Relaxed structures: P-3m1 BaMg2Sb2(0001) on P4mm BaTiO3(100)

5 cells of BaMg2Sb2(0001) on 6 of BaTiO3(100), with [1-100] along [001]; the film is strained by −0.1% and −2.4% in the plane and +0.9% along its normal. The learned potential PET-MAD placed the film on the substrate, for up to three pairs of terminations. DFT then relaxed up to 6 Å on each side of the interface, with the rest of the substrate held and the rest of the film rigid, and the same atoms of each slab alone.

The interface (45 Ba, 30 Mg, 90 O, 30 Sb and 30 Ti atoms), relaxed in r2SCAN+rVV10:
225
Lattice="0 8.0758 0 -11.9285 -4.0379 0 0 0 56" pbc="T T F"
Ba -11.919 -4.018 6.931
O -9.947 -2.07 6.886
Ba -11.919 0.02 6.931
Ba -7.943 0.02 6.931
Ba -3.966 0.02 6.931
O -9.947 1.968 6.886
O -5.971 1.968 6.886
O -1.995 1.968 6.886
Ba -7.943 4.058 6.931
Ba -3.966 4.058 6.931
O -5.971 6.006 6.886
O -1.995 6.006 6.886
O -7.961 -2.058 8.796
Ti -9.925 -1.963 8.779
Ti -5.949 -1.963 8.779
O -9.943 -0.069 8.789
O -5.966 -0.069 8.789
O -1.99 -0.069 8.789
O -7.961 1.98 8.796
O -3.985 1.98 8.796
O -0.009 1.98 8.796
Ti -9.925 2.074 8.779
Ti -5.949 2.074 8.779
Ti -1.972 2.074 8.779
O -9.943 3.969 8.789
O -5.966 3.969 8.789
O -1.99 3.969 8.789
O -3.985 6.018 8.796
O -0.009 6.018 8.796
Ti -1.972 6.112 8.779
Ba -11.925 -4.024 10.836
O -9.943 -2.065 10.826
Ba -11.925 0.014 10.836
Ba -7.949 0.014 10.836
Ba -3.973 0.014 10.836
O -9.943 1.973 10.826
O -5.966 1.972 10.826
O -1.99 1.972 10.826
Ba -7.949 4.052 10.836
Ba -3.973 4.052 10.836
O -5.966 6.01 10.826
O -1.99 6.01 10.826
O -7.952 -2.063 12.796
Ti -9.94 -1.951 12.796
Ti -5.964 -1.951 12.796
O -9.94 -0.085 12.796
O -5.964 -0.085 12.796
O -1.988 -0.085 12.796
O -7.952 1.974 12.796
O -3.976 1.974 12.796
O 0 1.974 12.796
Ti -9.94 2.087 12.796
Ti -5.964 2.087 12.796
Ti -1.988 2.087 12.796
O -9.94 3.953 12.796
O -5.964 3.953 12.796
O -1.988 3.953 12.796
O -3.976 6.012 12.796
O 0 6.012 12.796
Ti -1.988 6.125 12.796
O -9.94 -2.063 14.785
Ba -7.952 0.013 14.785
Ba -3.976 0.013 14.785
Ba 0 0.013 14.785
O -9.94 1.974 14.785
O -5.964 1.974 14.785
O -1.988 1.974 14.785
Ba -7.952 4.051 14.785
Ba -3.976 4.051 14.785
Ba 0 4.051 14.785
O -5.964 6.012 14.785
O -1.988 6.012 14.785
O -7.952 -2.063 16.773
Ti -9.94 -1.951 16.773
Ti -5.964 -1.951 16.773
O -9.94 -0.085 16.773
O -5.964 -0.085 16.773
O -1.988 -0.085 16.773
O -7.952 1.974 16.773
O -3.976 1.974 16.773
O 0 1.974 16.773
Ti -9.94 2.087 16.773
Ti -5.964 2.087 16.773
Ti -1.988 2.087 16.773
O -9.94 3.953 16.773
O -5.964 3.953 16.773
O -1.988 3.953 16.773
O -3.976 6.012 16.773
O 0 6.012 16.773
Ti -1.988 6.125 16.773
O -9.94 -2.063 18.761
Ba -7.952 0.013 18.761
Ba -3.976 0.013 18.761
Ba 0 0.013 18.761
O -9.94 1.974 18.761
O -5.964 1.974 18.761
O -1.988 1.974 18.761
Ba -7.952 4.051 18.761
Ba -3.976 4.051 18.761
Ba 0 4.051 18.761
O -5.964 6.012 18.761
O -1.988 6.012 18.761
O -11.899 -2.073 20.732
O -7.919 -2.078 20.749
Ti -9.996 -1.95 20.724
O -3.95 1.957 20.748
Ti -9.962 2.093 20.736
Ti -5.993 2.089 20.744
Ti -2.033 2.087 20.71
O -1.984 3.947 20.742
O -3.933 6.018 20.75
Ti -2.047 6.137 20.735
Ti -6.037 -1.944 20.753
O -9.926 -0.091 20.751
O -5.962 -0.091 20.766
O -1.975 -0.095 20.761
O -11.89 1.97 20.761
O -7.929 1.971 20.753
O -9.928 3.937 20.759
O -5.951 3.939 20.753
O -9.915 -2.093 22.689
O -5.934 1.973 22.747
O -1.947 1.964 22.681
Ba -3.994 4.081 22.711
Ba -0.015 4.095 22.682
O -5.946 5.987 22.736
Ba -7.979 0.046 22.764
Ba -4.021 -0.027 22.806
O -9.884 1.981 22.813
Ba -7.976 4.009 22.779
O -1.992 6.016 22.811
Ba -0.028 7.99 22.774
O -11.909 -2.142 24.447
O -3.829 2.061 24.543
Ti -2.001 2.107 24.541
Ti -10.116 -1.952 24.57
O -8.018 -2.03 24.584
Ti -6.209 -1.964 24.701
Ti -5.903 2.14 24.702
O -5.996 -0.163 24.799
O -10.12 -0.139 24.789
Ti -10.008 2.076 24.815
O -1.742 3.913 24.811
O -5.873 3.961 24.794
Ti -2.138 6.093 24.808
O -2.069 -0.093 24.887
O -7.73 1.809 24.897
O -11.844 1.915 24.862
O -9.824 3.943 24.88
O -3.96 5.806 24.858
Mg -0.002 4.285 26.162
Mg -7.293 0.355 26.432
Mg -4.476 4.426 26.401
Mg -9.262 4.279 26.814
Mg -2.303 0.239 26.884
Sb -4.788 1.713 27.508
Sb -11.766 -2.321 27.555
Sb -6.89 -2.324 27.593
Sb -9.582 1.632 27.641
Sb -2.158 5.675 27.687
Ba -2.268 2.994 29.749
Ba -9.396 -1.03 29.763
Ba -4.637 -1.002 29.792
Ba -11.793 3.036 29.837
Ba -7.035 3.018 29.782
Sb -11.795 0.309 32.003
Sb -7.024 0.309 32.003
Sb -2.253 0.309 32.003
Sb -9.41 4.347 32.003
Sb -4.638 4.347 32.003
Mg -11.796 -2.398 32.894
Mg -9.41 1.64 32.894
Mg -4.638 1.64 32.894
Mg -7.024 5.678 32.894
Mg -2.253 5.678 32.894
Mg -11.795 0.326 34.907
Mg -7.024 0.326 34.907
Mg -2.253 0.326 34.907
Mg -9.41 4.364 34.907
Mg -4.638 4.364 34.907
Sb -11.795 -2.381 35.798
Sb -9.409 1.656 35.798
Sb -4.638 1.656 35.798
Sb -7.024 5.694 35.798
Sb -2.252 5.694 35.798
Ba -9.41 -1.036 38.011
Ba -4.638 -1.036 38.011
Ba -11.795 3.002 38.011
Ba -7.024 3.002 38.011
Ba -2.252 3.002 38.011
Sb -11.795 0.309 40.225
Sb -7.024 0.309 40.225
Sb -2.253 0.309 40.225
Sb -9.41 4.347 40.225
Sb -4.638 4.347 40.225
Mg -11.796 -2.398 41.116
Mg -9.41 1.64 41.116
Mg -4.638 1.64 41.116
Mg -7.024 5.678 41.116
Mg -2.253 5.678 41.116
Mg -11.795 0.326 43.129
Mg -7.024 0.326 43.129
Mg -2.253 0.326 43.129
Mg -9.41 4.364 43.129
Mg -4.638 4.364 43.129
Sb -11.795 -2.381 44.02
Sb -9.409 1.656 44.02
Sb -4.638 1.656 44.02
Sb -7.024 5.694 44.02
Sb -2.252 5.694 44.02
Ba -9.408 -1.053 46.225
Ba -4.637 -1.053 46.225
Ba -11.794 2.985 46.225
Ba -7.022 2.985 46.225
Ba -2.251 2.985 46.225
Sb -11.798 0.291 48.549
Sb -7.026 0.291 48.549
Sb -2.255 0.291 48.549
Sb -9.412 4.329 48.549
Sb -4.641 4.329 48.549
Mg -11.8 -2.42 49.116
Mg -9.414 1.618 49.116
Mg -4.643 1.617 49.116
Mg -7.028 5.655 49.116
Mg -2.257 5.655 49.116

The strained slab of P-3m1 BaMg2Sb2(0001) alone (15 Ba, 30 Mg and 30 Sb atoms), relaxed in r2SCAN+rVV10:
75
Lattice="0 8.0758 0 -11.9285 -4.0379 0 0 0 35.84" pbc="T T F"
Mg -11.797 0.319 6.813
Mg -7.025 0.32 6.813
Mg -2.254 0.318 6.813
Mg -9.41 4.356 6.813
Mg -4.64 4.356 6.813
Sb -11.795 -2.393 7.39
Sb -9.409 1.645 7.391
Sb -4.639 1.645 7.389
Sb -7.024 5.683 7.39
Sb -2.252 5.683 7.392
Ba -9.409 -1.052 9.71
Ba -4.638 -1.052 9.71
Ba -11.795 2.986 9.709
Ba -7.023 2.986 9.71
Ba -2.252 2.986 9.71
Sb -11.793 0.276 11.915
Sb -7.022 0.276 11.915
Sb -2.25 0.276 11.915
Sb -9.407 4.314 11.915
Sb -4.636 4.314 11.915
Mg -11.793 -2.432 12.806
Mg -9.407 1.606 12.806
Mg -4.636 1.606 12.806
Mg -7.022 5.644 12.806
Mg -2.25 5.644 12.806
Mg -11.793 0.292 14.819
Mg -7.022 0.292 14.819
Mg -2.25 0.292 14.819
Mg -9.407 4.33 14.819
Mg -4.636 4.33 14.819
Sb -11.793 -2.415 15.71
Sb -9.407 1.623 15.71
Sb -4.636 1.623 15.71
Sb -7.021 5.66 15.71
Sb -2.25 5.66 15.71
Ba -9.407 -1.07 17.923
Ba -4.636 -1.07 17.923
Ba -11.793 2.968 17.923
Ba -7.021 2.968 17.923
Ba -2.25 2.968 17.923
Sb -11.793 0.276 20.137
Sb -7.022 0.276 20.137
Sb -2.25 0.276 20.137
Sb -9.407 4.314 20.137
Sb -4.636 4.314 20.137
Mg -11.793 -2.432 21.027
Mg -9.407 1.606 21.027
Mg -4.636 1.606 21.027
Mg -7.022 5.644 21.027
Mg -2.25 5.644 21.027
Mg -11.793 0.292 23.041
Mg -7.022 0.292 23.041
Mg -2.25 0.292 23.041
Mg -9.407 4.33 23.041
Mg -4.636 4.33 23.041
Sb -11.793 -2.415 23.932
Sb -9.407 1.623 23.932
Sb -4.636 1.623 23.932
Sb -7.021 5.66 23.932
Sb -2.25 5.66 23.932
Ba -9.406 -1.087 26.137
Ba -4.634 -1.087 26.137
Ba -11.791 2.951 26.137
Ba -7.02 2.951 26.137
Ba -2.249 2.951 26.137
Sb -11.795 0.258 28.461
Sb -7.024 0.258 28.461
Sb -2.252 0.258 28.461
Sb -9.409 4.295 28.461
Sb -4.638 4.295 28.461
Mg -11.797 -2.454 29.027
Mg -9.412 1.584 29.027
Mg -4.64 1.584 29.027
Mg -7.026 5.622 29.027
Mg -2.255 5.622 29.027

The interface (45 Ba, 30 Mg, 90 O, 30 Sb and 30 Ti atoms), relaxed in r2SCAN+rVV10:
225
Lattice="0 8.0758 0 -11.9285 -4.0379 0 0 0 56" pbc="T T F"
O -11.832 -2.109 6.655
O -7.856 -2.109 6.655
O -9.893 -0.151 6.677
O -5.917 -0.151 6.677
O -1.941 -0.151 6.677
O -11.832 1.929 6.655
O -7.856 1.929 6.655
O -3.88 1.929 6.655
O -9.893 3.887 6.677
O -5.917 3.887 6.677
O -1.941 3.887 6.677
O -3.88 5.967 6.655
Ti -10.016 -1.942 6.787
Ti -6.04 -1.942 6.787
Ti -10.016 2.096 6.787
Ti -6.04 2.096 6.787
Ti -2.064 2.096 6.787
Ti -2.064 6.134 6.787
Ba -7.971 0.009 8.588
Ba -3.995 0.009 8.588
Ba -0.019 0.009 8.588
Ba -7.971 4.047 8.588
Ba -3.995 4.047 8.588
Ba -0.019 4.047 8.588
O -9.918 -2.072 8.667
O -9.918 1.966 8.667
O -5.942 1.966 8.667
O -1.965 1.966 8.667
O -5.942 6.004 8.667
O -1.965 6.004 8.667
O -11.88 -2.076 10.655
O -7.904 -2.076 10.655
Ti -10.009 -1.937 10.672
Ti -6.033 -1.937 10.672
O -9.921 -0.103 10.657
O -5.945 -0.103 10.657
O -1.969 -0.103 10.657
O -11.88 1.962 10.655
O -7.904 1.962 10.655
O -3.928 1.962 10.655
Ti -10.009 2.101 10.672
Ti -6.033 2.101 10.672
Ti -2.057 2.101 10.672
O -9.921 3.935 10.657
O -5.945 3.935 10.657
O -1.969 3.935 10.657
O -3.928 6 10.655
Ti -2.057 6.139 10.672
O -9.94 -2.063 12.64
Ba -7.952 0.013 12.64
Ba -3.976 0.013 12.64
Ba 0 0.013 12.64
O -9.94 1.974 12.64
O -5.964 1.974 12.64
O -1.988 1.974 12.64
Ba -7.952 4.051 12.64
Ba -3.976 4.051 12.64
Ba 0 4.051 12.64
O -5.964 6.012 12.64
O -1.988 6.012 12.64
O -7.952 -2.063 14.628
Ti -9.94 -1.951 14.628
Ti -5.964 -1.951 14.628
O -9.94 -0.085 14.628
O -5.964 -0.085 14.628
O -1.988 -0.085 14.628
O -7.952 1.974 14.628
O -3.976 1.974 14.628
O 0 1.974 14.628
Ti -9.94 2.087 14.628
Ti -5.964 2.087 14.628
Ti -1.988 2.087 14.628
O -9.94 3.953 14.628
O -5.964 3.953 14.628
O -1.988 3.953 14.628
O -3.976 6.012 14.628
O 0 6.012 14.628
Ti -1.988 6.125 14.628
O -9.94 -2.063 16.616
Ba -7.952 0.013 16.616
Ba -3.976 0.013 16.616
Ba 0 0.013 16.616
O -9.94 1.974 16.616
O -5.964 1.974 16.616
O -1.988 1.974 16.616
Ba -7.952 4.051 16.616
Ba -3.976 4.051 16.616
Ba 0 4.051 16.616
O -5.964 6.012 16.616
O -1.988 6.012 16.616
O -7.952 -2.063 18.605
Ti -9.94 -1.951 18.605
Ti -5.964 -1.951 18.605
O -9.94 -0.085 18.605
O -5.964 -0.085 18.605
O -1.988 -0.085 18.605
O -7.952 1.974 18.605
O -3.976 1.974 18.605
O 0 1.974 18.605
Ti -9.94 2.087 18.605
Ti -5.964 2.087 18.605
Ti -1.988 2.087 18.605
O -9.94 3.953 18.605
O -5.964 3.953 18.605
O -1.988 3.953 18.605
O -3.976 6.012 18.605
O 0 6.012 18.605
Ti -1.988 6.125 18.605
O -9.953 1.97 20.532
O -5.948 1.97 20.533
O -9.938 -2.069 20.617
Ba -7.955 0.024 20.565
Ba -3.98 0.014 20.579
Ba -0.003 0.009 20.582
O -1.97 1.974 20.614
Ba -7.954 4.045 20.567
Ba -3.977 4.051 20.583
Ba -0.001 4.056 20.58
O -5.963 6.007 20.616
O -2.002 6.013 20.613
O -7.95 2.016 22.491
O -3.953 1.998 22.547
O -0.011 6.036 22.548
Ti -9.95 -1.973 22.589
Ti -5.986 -1.973 22.592
O -9.921 -0.112 22.553
O -5.981 -0.111 22.552
O -1.989 -0.085 22.635
Ti -9.923 2.11 22.597
Ti -6.007 2.109 22.595
Ti -2.038 2.087 22.621
O -1.98 3.949 22.633
O -9.937 4.008 22.603
O -5.963 4.007 22.6
Ti -1.962 6.128 22.623
O -11.921 -2.066 22.656
O -7.942 -2.083 22.666
O -3.958 6.011 22.656
Ba -11.858 0.007 24.438
Ba -4.053 0.009 24.44
O -9.9 1.934 24.387
O -5.998 1.934 24.386
Ba -11.89 -4.013 24.519
Ba -7.957 0.032 24.473
Ba -4.023 4.06 24.51
O -2.133 1.95 24.65
Ba -7.958 4.053 24.597
O -1.838 5.987 24.649
O -9.96 -2.017 24.692
O -5.936 6.058 24.69
Mg -10.119 -1.96 26.749
Mg -2.486 1.917 26.656
Mg -1.495 5.943 26.653
Mg -5.773 6.113 26.748
Mg -7.937 2.143 27.589
Sb -10.397 3.449 27.725
Sb -5.478 3.448 27.726
Sb -3.346 -0.537 27.812
Sb -0.616 3.499 27.811
Sb -7.943 -0.59 27.92
Ba -0.775 0.735 29.998
Ba -3.179 4.775 30.004
Ba -10.362 0.785 30.086
Ba -5.523 0.784 30.089
Ba -7.942 4.832 30.075
Sb -10.328 -1.938 32.258
Sb -7.942 2.1 32.258
Sb -3.171 2.1 32.258
Sb -5.556 6.137 32.258
Sb -0.785 6.138 32.258
Mg -7.942 -0.608 33.149
Mg -3.171 -0.608 33.149
Mg -10.328 3.43 33.149
Mg -5.556 3.43 33.149
Mg -0.785 3.43 33.149
Mg -10.328 -1.921 35.163
Mg -7.942 2.116 35.163
Mg -3.171 2.116 35.163
Mg -5.556 6.154 35.163
Mg -0.785 6.154 35.163
Sb -7.942 -0.591 36.054
Sb -3.17 -0.591 36.054
Sb -10.327 3.447 36.054
Sb -5.556 3.447 36.054
Sb -0.784 3.447 36.054
Ba -10.327 0.754 38.267
Ba -5.556 0.754 38.267
Ba -0.785 0.754 38.267
Ba -7.942 4.792 38.267
Ba -3.17 4.792 38.267
Sb -10.328 -1.938 40.48
Sb -7.942 2.1 40.48
Sb -3.171 2.1 40.48
Sb -5.556 6.137 40.48
Sb -0.785 6.138 40.48
Mg -7.942 -0.608 41.371
Mg -3.171 -0.608 41.371
Mg -10.328 3.43 41.371
Mg -5.556 3.43 41.371
Mg -0.785 3.43 41.371
Mg -10.328 -1.921 43.384
Mg -7.942 2.116 43.384
Mg -3.171 2.116 43.384
Mg -5.556 6.154 43.384
Mg -0.785 6.154 43.384
Sb -7.942 -0.591 44.276
Sb -3.17 -0.591 44.276
Sb -10.327 3.447 44.276
Sb -5.556 3.447 44.276
Sb -0.784 3.447 44.276
Ba -10.326 0.737 46.481
Ba -5.555 0.737 46.481
Ba -0.783 0.737 46.481
Ba -7.94 4.775 46.481
Ba -3.169 4.775 46.481
Sb -10.33 -1.956 48.804
Sb -7.944 2.082 48.804
Sb -3.173 2.082 48.804
Sb -5.558 6.119 48.804
Sb -0.787 6.119 48.804
Mg -7.946 -0.63 49.371
Mg -3.175 -0.63 49.371
Mg -10.332 3.408 49.371
Mg -5.561 3.408 49.371
Mg -0.789 3.408 49.371
